Relaxed structures: Mg(OH)2 on MoSTe

In the stack, the two sheets are strained by up to about 3% to share a cell.

The stack (H26Mg13Mo12O26S12Te12), relaxed in r2SCAN+rVV10:
101
Lattice="11.4328 0 0 -5.7164 9.9011 0 0 0 24.0931" pbc="T T F"
S 1.905 0 6.981
S 7.622 -0.001 6.98
S 4.763 1.65 6.979
S -0.951 1.651 6.98
S 1.905 3.301 6.98
S 7.622 3.301 6.979
S -0.952 4.951 6.98
S 4.763 4.952 6.98
S -3.811 6.602 6.98
S 1.905 6.601 6.98
S -0.953 8.25 6.98
S 4.764 8.251 6.98
Mo 0 0 8.468
Mo 2.857 1.65 8.467
Mo 8.576 1.65 8.465
Mo 0 3.301 8.467
Mo 5.716 3.301 8.465
Mo -2.857 4.952 8.466
Mo 2.857 4.951 8.467
Mo 0.001 6.601 8.468
Mo 5.716 6.601 8.467
Mo 2.859 8.25 8.467
Mo -2.858 8.251 8.468
Mo 0 9.9 8.466
Te 1.906 -0.001 10.385
Te 7.624 0 10.377
Te 4.764 1.648 10.376
Te -0.952 1.652 10.382
Te 1.905 3.299 10.384
Te 7.621 3.302 10.374
Te 4.762 4.95 10.379
Te -0.953 4.952 10.384
Te -3.812 6.602 10.383
Te 1.906 6.6 10.385
Te -0.951 8.251 10.383
Te 4.764 8.251 10.385
H 9.985 0.68 13.111
H 1.629 1.439 13.11
H 4.707 2.2 13.115
H 7.785 2.965 13.117
H -0.571 3.726 13.111
H 2.508 4.484 13.111
H 5.586 5.246 13.114
H -2.769 6.011 13.112
H 0.312 6.771 13.109
H 3.39 7.531 13.11
H 6.466 8.294 13.11
H -1.888 9.056 13.111
H 1.192 9.818 13.113
O 9.979 0.677 14.072
O 1.628 1.438 14.071
O 4.709 2.201 14.076
O 7.784 2.962 14.078
O -0.569 3.726 14.073
O 2.512 4.489 14.073
O 5.593 5.249 14.075
O -2.765 6.007 14.073
O 0.313 6.773 14.07
O 3.389 7.534 14.071
O 6.464 8.293 14.071
O -1.894 9.053 14.072
O 1.184 9.816 14.074
Mg 0.3 0.17 15.103
Mg 3.384 0.922 15.105
Mg 6.468 1.688 15.098
Mg 9.536 2.464 15.104
Mg 1.188 3.214 15.102
Mg 4.276 3.97 15.103
Mg 7.346 4.745 15.109
Mg -1.003 5.512 15.103
Mg 2.081 6.264 15.104
Mg 5.15 7.022 15.106
Mg -3.218 7.776 15.103
Mg -0.132 8.55 15.096
Mg 2.944 9.31 15.097
O 5.146 0.424 16.124
O 8.224 1.185 16.123
O -0.132 1.947 16.123
O 2.949 2.705 16.124
O 6.03 3.47 16.125
O -2.329 4.237 16.125
O 0.752 4.997 16.123
O 3.832 5.753 16.124
O 6.905 6.517 16.126
O -1.449 7.282 16.123
O 1.63 8.039 16.122
O 4.707 8.8 16.123
O -3.652 9.559 16.124
H 5.147 0.424 17.084
H 8.225 1.185 17.084
H -0.13 1.947 17.084
H 2.948 2.709 17.084
H 6.027 3.469 17.085
H -2.328 4.232 17.085
H 0.75 4.994 17.083
H 3.828 5.755 17.085
H 6.906 6.517 17.086
H -1.448 7.279 17.084
H 1.629 8.041 17.083
H 4.707 8.802 17.084
H -3.648 9.564 17.085
